Relaxed surfaces of Ca2Ir2Ga (Immm)

Miller indices refer to the conventional cell with roughly a = 4.0 Å, b = 5.7 Å, c = 9.0 Å. A slab's termination, or an adsorbate's site, needn't be the most stable one. Unless it was free, the lattice is the bulk crystal's, which may come from another functional.

A (112) slab (6 Ca, 3 Ga and 6 Ir atoms), relaxed in RPBE:
15
Lattice="5.7664 0 0 -1.4131 6.9142 0 0 0 21.617" pbc="T T F"
Ca 3.521 3.209 7.774
Ir -0.668 5.711 7.764
Ga 0.744 1.279 8.205
Ca 2.154 6.395 8.351
Ir 0.654 3.756 8.755
Ir 2.348 1.597 10.159
Ca -0.746 5.861 10.581
Ga 2.179 4.08 10.808
Ca 5.104 2.299 11.036
Ir 2.01 6.563 11.458
Ir 3.704 4.404 12.862
Ca 2.204 1.765 13.266
Ga 3.614 6.88 13.412
Ca 0.837 4.951 13.843
Ir 5.026 2.449 13.853

A (112) slab with CO added as an adsorbate (1 C, 6 Ca, 3 Ga, 6 Ir and 1 O atoms), relaxed in RPBE with the first 8 atoms held:
17
Lattice="5.7664 0 0 -1.4131 6.9142 0 0 0 21.617" pbc="T T F"
Ca 3.521 3.209 6.524
Ir -0.668 5.711 6.514
Ga 0.744 1.279 6.955
Ca 2.154 6.395 7.101
Ir 0.654 3.756 7.505
Ir 2.348 1.597 8.909
Ca -0.746 5.861 9.331
Ga 2.179 4.08 9.558
Ca 5.098 2.298 9.714
Ir 2.004 6.573 10.2
Ir 3.768 4.281 11.633
Ca 2.191 1.732 12.022
Ga 3.588 6.803 12.106
Ca 0.858 4.93 12.579
Ir 5.071 2.373 12.766
C 0.059 1.787 14.364
O 0.464 1.522 15.441

A (001) slab (6 Ca, 3 Ga and 6 Ir atoms), relaxed in r2SCAN:
15
Lattice="4.0194 0 0 0 5.6689 0 0 0 27.6209" pbc="T T F"
Ca 0 0 7.652
Ga 0 2.834 9.204
Ir 2.01 1.291 9.325
Ir 2.01 4.378 9.325
Ca 0 0 11.168
Ca 2.01 2.834 11.969
Ga 2.01 0 13.81
Ir 0 1.552 13.81
Ir 0 4.117 13.81
Ca 2.01 2.834 15.652
Ca 0 0 16.453
Ir 2.01 1.291 18.296
Ir 2.01 4.378 18.296
Ga 0 2.834 18.417
Ca 0 0 19.969
